Relaxed structures from a DFT study of the surface groups on fluorinated monoclinic HfO2(-111), with 18.3 F per nm²

They can include metastable forms, forms that only their symmetry keeps from distorting, and reference structures, such as a clean host or a free molecule. Many lattices were held, and may come from another functional. Learned potentials proposed many of the starting structures, and made any amorphous part.

A slab (48 F, 36 Hf and 48 O atoms), relaxed in r2SCAN+rVV10 with the first 48 atoms held:
132
Lattice="11.8704 0 0 -4.9449 11.0328 0 0 0 21" pbc="T T F"
F -1.868 9.308 4.75
F 9.338 1.95 4.752
F 3.736 5.632 4.75
F 6.496 1.331 5.3
F 0.893 5.012 5.299
F 7.156 8.689 5.3
F 2.478 2.905 5.54
F 8.741 6.584 5.543
F 3.136 10.257 5.543
F -0.059 2.375 5.66
F 6.208 6.051 5.662
F 0.603 9.726 5.663
F 7.902 3.656 5.862
F 2.297 7.333 5.863
F -3.308 11.009 5.863
F 10.588 0.273 6.186
F 4.982 3.952 6.186
F -0.624 7.63 6.187
Hf 9.644 2.478 6.537
Hf 4.039 6.155 6.537
Hf -1.566 9.832 6.536
O 4.238 0.622 6.581
O -1.368 4.301 6.581
O 4.898 7.978 6.582
Hf 6.326 0.195 6.797
Hf 0.721 3.875 6.795
Hf 6.986 7.552 6.796
Hf 3.796 2.488 6.982
Hf -1.809 6.166 6.984
Hf 4.457 9.844 6.983
F 8.348 0.873 7.25
F 2.743 4.551 7.249
F -2.862 8.229 7.251
Hf 0.484 0.349 7.464
Hf 6.749 4.027 7.463
Hf 1.144 7.705 7.463
F 1.806 2.053 7.621
F 8.072 5.729 7.623
F 2.467 9.407 7.625
O 5.873 2.157 7.691
O 0.267 5.835 7.691
O 6.533 9.512 7.692
O -0.677 2.062 7.955
O 5.588 5.74 7.955
O -0.017 9.419 7.956
O 8.494 3.226 8.205
O 2.889 6.904 8.205
O -2.716 10.583 8.206
O 3.811 2.914 8.921
O -1.793 6.593 8.922
O 4.473 10.27 8.922
O 6.601 0.203 9.227
O 0.995 3.881 9.226
O 7.261 7.558 9.227
O 0.212 0.251 9.565
O 6.478 3.929 9.564
O 0.872 7.607 9.565
Hf 5.504 1.974 9.835
Hf -0.101 5.652 9.835
Hf 6.164 9.329 9.836
O 4.211 0.42 10.015
Hf -0.293 2.313 10.045
O -1.395 4.098 10.014
Hf 5.973 5.99 10.045
O 4.871 7.775 10.015
Hf 0.367 9.668 10.045
O 9.63 1.686 10.285
Hf 8.529 3.471 10.262
O 4.025 5.363 10.285
Hf 2.924 7.149 10.262
O -1.58 9.041 10.285
Hf -2.681 10.827 10.262
Hf 8.342 0.13 10.466
Hf 2.737 3.808 10.465
Hf -2.869 7.485 10.466
O 1.758 1.854 10.736
O 8.023 5.531 10.736
O 2.418 9.209 10.736
O 7.243 1.903 11.082
O 1.638 5.581 11.082
O -3.967 9.259 11.083
O 4.43 2.864 11.383
O -1.175 6.542 11.384
O 5.091 10.22 11.384
O -0.263 2.56 12.099
O 6.003 6.237 12.1
O 0.398 9.915 12.1
O 2.649 0.05 12.349
O 8.914 3.727 12.349
O 3.309 7.405 12.349
O 2.368 3.622 12.603
O -3.238 7.299 12.603
O 3.028 10.977 12.603
F 0.169 0.055 12.683
F 6.434 3.733 12.682
F 0.829 7.41 12.682
Hf 1.488 1.759 12.835
Hf 7.754 5.436 12.835
Hf 2.149 9.114 12.835
F 5.494 1.223 13.063
F -0.111 4.901 13.064
F 6.154 8.578 13.064
Hf 4.444 3.287 13.32
Hf -1.161 6.964 13.321
Hf 5.104 10.642 13.321
Hf 7.519 1.906 13.499
Hf 1.915 5.584 13.499
Hf -3.691 9.261 13.499
O 9.606 1.481 13.708
O 4.001 5.159 13.708
O -1.605 8.836 13.707
Hf -1.411 3.307 13.779
Hf 4.854 6.984 13.779
Hf -0.751 10.662 13.779
F 3.251 1.827 14.116
F -2.354 5.504 14.116
F 3.911 9.182 14.116
F 0.332 2.131 14.436
F 6.597 5.808 14.437
F 0.992 9.485 14.437
F 8.314 3.396 14.642
F 2.709 7.073 14.642
F -2.896 10.751 14.643
F 5.777 2.87 14.756
F 0.172 6.549 14.756
F 6.438 10.226 14.756
F 7.356 0.759 14.993
F 1.75 4.436 14.993
F 8.016 8.114 14.994
F 4.506 0.157 15.565
F -1.1 3.834 15.566
F 5.167 7.512 15.565

A slab (48 F, 36 Hf and 48 O atoms), relaxed in rev-vdW-DF2 with the first 48 atoms held:
132
Lattice="11.8704 0 0 -4.9449 11.0328 0 0 0 21" pbc="T T F"
F -1.868 9.308 4.75
F 9.338 1.95 4.752
F 3.736 5.632 4.75
F 6.496 1.331 5.3
F 0.893 5.012 5.299
F 7.156 8.689 5.3
F 2.478 2.905 5.54
F 8.741 6.584 5.543
F 3.136 10.257 5.543
F -0.059 2.375 5.66
F 6.208 6.051 5.662
F 0.603 9.726 5.663
F 7.902 3.656 5.862
F 2.297 7.333 5.863
F -3.308 11.009 5.863
F 10.588 0.273 6.186
F 4.982 3.952 6.186
F -0.624 7.63 6.187
Hf 9.644 2.478 6.537
Hf 4.039 6.155 6.537
Hf -1.566 9.832 6.536
O 4.238 0.622 6.581
O -1.368 4.301 6.581
O 4.898 7.978 6.582
Hf 6.326 0.195 6.797
Hf 0.721 3.875 6.795
Hf 6.986 7.552 6.796
Hf 3.796 2.488 6.982
Hf -1.809 6.166 6.984
Hf 4.457 9.844 6.983
F 8.348 0.873 7.25
F 2.743 4.551 7.249
F -2.862 8.229 7.251
Hf 0.484 0.349 7.464
Hf 6.749 4.027 7.463
Hf 1.144 7.705 7.463
F 1.806 2.053 7.621
F 8.072 5.729 7.623
F 2.467 9.407 7.625
O 5.873 2.157 7.691
O 0.267 5.835 7.691
O 6.533 9.512 7.692
O -0.677 2.062 7.955
O 5.588 5.74 7.955
O -0.017 9.419 7.956
O 8.494 3.226 8.205
O 2.889 6.904 8.205
O -2.716 10.583 8.206
O 3.808 2.913 8.934
O -1.798 6.591 8.936
O 4.468 10.269 8.936
O 6.601 0.2 9.238
O 0.996 3.878 9.238
O 7.262 7.555 9.239
O 0.211 0.25 9.58
O 6.476 3.927 9.579
O 0.871 7.605 9.579
Hf 5.503 1.972 9.849
Hf -0.102 5.65 9.85
Hf 6.163 9.327 9.85
O 4.206 0.418 10.039
O -1.4 4.096 10.038
O 4.866 7.773 10.039
Hf -0.291 2.311 10.066
Hf 5.975 5.988 10.066
Hf 0.37 9.666 10.067
O 9.631 1.678 10.3
Hf 8.523 3.462 10.282
O 4.026 5.356 10.3
Hf 2.918 7.14 10.282
O -1.579 9.033 10.3
Hf -2.687 10.818 10.282
Hf 8.34 0.125 10.493
Hf 2.734 3.803 10.493
Hf -2.871 7.481 10.494
O 1.759 1.848 10.765
O 8.024 5.525 10.766
O 2.419 9.203 10.766
O 7.239 1.896 11.106
O 1.634 5.574 11.106
O -3.971 9.251 11.107
O 4.428 2.854 11.416
O -1.177 6.532 11.417
O 5.089 10.209 11.417
O -0.273 2.546 12.135
O 5.993 6.223 12.135
O 0.388 9.9 12.135
O 2.647 0.039 12.396
O 8.912 3.715 12.395
O 3.308 7.393 12.395
F 0.168 0.037 12.728
O 2.366 3.621 12.65
F 6.433 3.714 12.727
O -3.239 7.298 12.651
F 0.828 7.392 12.728
O 3.026 10.976 12.65
Hf 1.484 1.753 12.87
Hf 7.749 5.43 12.87
Hf 2.144 9.108 12.87
F 5.497 1.208 13.112
F -0.108 4.886 13.113
F 6.158 8.563 13.113
Hf 4.441 3.273 13.366
Hf -1.164 6.95 13.366
Hf 5.101 10.628 13.366
Hf 7.523 1.894 13.574
Hf 1.918 5.572 13.574
Hf -3.687 9.25 13.575
O 9.61 1.47 13.772
Hf -1.414 3.3 13.85
O 4.005 5.147 13.772
Hf 4.852 6.978 13.85
O -1.599 8.825 13.772
Hf -0.753 10.656 13.85
F 3.243 1.821 14.188
F -2.362 5.497 14.188
F 3.903 9.175 14.188
F 0.34 2.125 14.494
F 6.606 5.804 14.494
F 1.001 9.481 14.494
F 8.32 3.386 14.724
F 2.715 7.064 14.723
F -2.889 10.741 14.724
F 5.768 2.867 14.827
F 0.163 6.545 14.828
F 6.428 10.222 14.828
F 7.368 0.749 15.082
F 1.762 4.427 15.082
F 8.03 8.106 15.084
F 4.502 0.134 15.654
F -1.104 3.81 15.654
F 5.163 7.49 15.653

A slab (48 F, 36 Hf and 48 O atoms), relaxed in PBEsol with the first 48 atoms held:
132
Lattice="11.8704 0 0 -4.9449 11.0328 0 0 0 21" pbc="T T F"
F -1.868 9.308 4.75
F 9.338 1.95 4.752
F 3.736 5.632 4.75
F 6.496 1.331 5.3
F 0.893 5.012 5.299
F 7.156 8.689 5.3
F 2.478 2.905 5.54
F 8.741 6.584 5.543
F 3.136 10.257 5.543
F -0.059 2.375 5.66
F 6.208 6.051 5.662
F 0.603 9.726 5.663
F 7.902 3.656 5.862
F 2.297 7.333 5.863
F -3.308 11.009 5.863
F 10.588 0.273 6.186
F 4.982 3.952 6.186
F -0.624 7.63 6.187
Hf 9.644 2.478 6.537
Hf 4.039 6.155 6.537
Hf -1.566 9.832 6.536
O 4.238 0.622 6.581
O -1.368 4.301 6.581
O 4.898 7.978 6.582
Hf 6.326 0.195 6.797
Hf 0.721 3.875 6.795
Hf 6.986 7.552 6.796
Hf 3.796 2.488 6.982
Hf -1.809 6.166 6.984
Hf 4.457 9.844 6.983
F 8.348 0.873 7.25
F 2.743 4.551 7.249
F -2.862 8.229 7.251
Hf 0.484 0.349 7.464
Hf 6.749 4.027 7.463
Hf 1.144 7.705 7.463
F 1.806 2.053 7.621
F 8.072 5.729 7.623
F 2.467 9.407 7.625
O 5.873 2.157 7.691
O 0.267 5.835 7.691
O 6.533 9.512 7.692
O -0.677 2.062 7.955
O 5.588 5.74 7.955
O -0.017 9.419 7.956
O 8.494 3.226 8.205
O 2.889 6.904 8.205
O -2.716 10.583 8.206
O 3.809 2.91 8.923
O -1.796 6.589 8.924
O 4.47 10.266 8.924
O 6.597 0.202 9.227
O 0.992 3.879 9.227
O 7.257 7.557 9.228
O 0.213 0.251 9.564
O 6.478 3.928 9.564
O 0.873 7.606 9.564
Hf 5.502 1.969 9.831
Hf -0.103 5.647 9.831
Hf 6.162 9.324 9.831
O 4.207 0.418 10.024
Hf -0.292 2.315 10.046
O -1.398 4.095 10.023
Hf 5.974 5.992 10.047
O 4.867 7.773 10.023
Hf 0.369 9.67 10.047
O 9.63 1.684 10.281
Hf 8.523 3.464 10.263
O 4.024 5.361 10.281
Hf 2.918 7.142 10.263
O -1.581 9.039 10.281
Hf -2.687 10.82 10.264
Hf 8.341 0.131 10.472
Hf 2.736 3.809 10.471
Hf -2.869 7.486 10.473
O 1.755 1.852 10.738
O 8.021 5.529 10.739
O 2.416 9.207 10.739
O 7.242 1.899 11.079
O 1.637 5.576 11.078
O -3.968 9.254 11.079
O 4.429 2.861 11.383
O -1.176 6.538 11.383
O 5.089 10.216 11.384
O -0.27 2.552 12.101
O 5.996 6.23 12.102
O 0.391 9.908 12.102
O 2.636 0.042 12.36
O 8.901 3.719 12.359
O 3.296 7.396 12.36
O 2.368 3.622 12.609
O -3.237 7.299 12.61
O 3.028 10.976 12.61
F 0.166 0.048 12.691
F 6.43 3.725 12.69
F 0.826 7.403 12.69
Hf 1.484 1.76 12.83
Hf 7.749 5.437 12.83
Hf 2.144 9.115 12.83
F 5.495 1.215 13.072
F -0.11 4.892 13.073
F 6.155 8.57 13.073
Hf 4.442 3.276 13.323
Hf -1.163 6.953 13.323
Hf 5.102 10.631 13.324
Hf 7.525 1.906 13.511
Hf 1.92 5.583 13.511
Hf -3.685 9.261 13.512
O 9.609 1.473 13.712
O 4.004 5.15 13.712
O -1.601 8.828 13.712
Hf -1.418 3.301 13.79
Hf 4.847 6.978 13.79
Hf -0.758 10.656 13.79
F 3.246 1.82 14.128
F -2.359 5.497 14.128
F 3.906 9.175 14.128
F 0.338 2.142 14.439
F 6.603 5.819 14.439
F 0.996 9.493 14.439
F 8.325 3.377 14.669
F 2.721 7.054 14.669
F -2.884 10.731 14.67
F 5.769 2.871 14.768
F 0.164 6.549 14.768
F 6.43 10.227 14.768
F 7.364 0.772 15.015
F 1.76 4.45 15.016
F 8.025 8.127 15.016
F 4.493 0.126 15.585
F -1.115 3.802 15.586
F 5.152 7.481 15.586
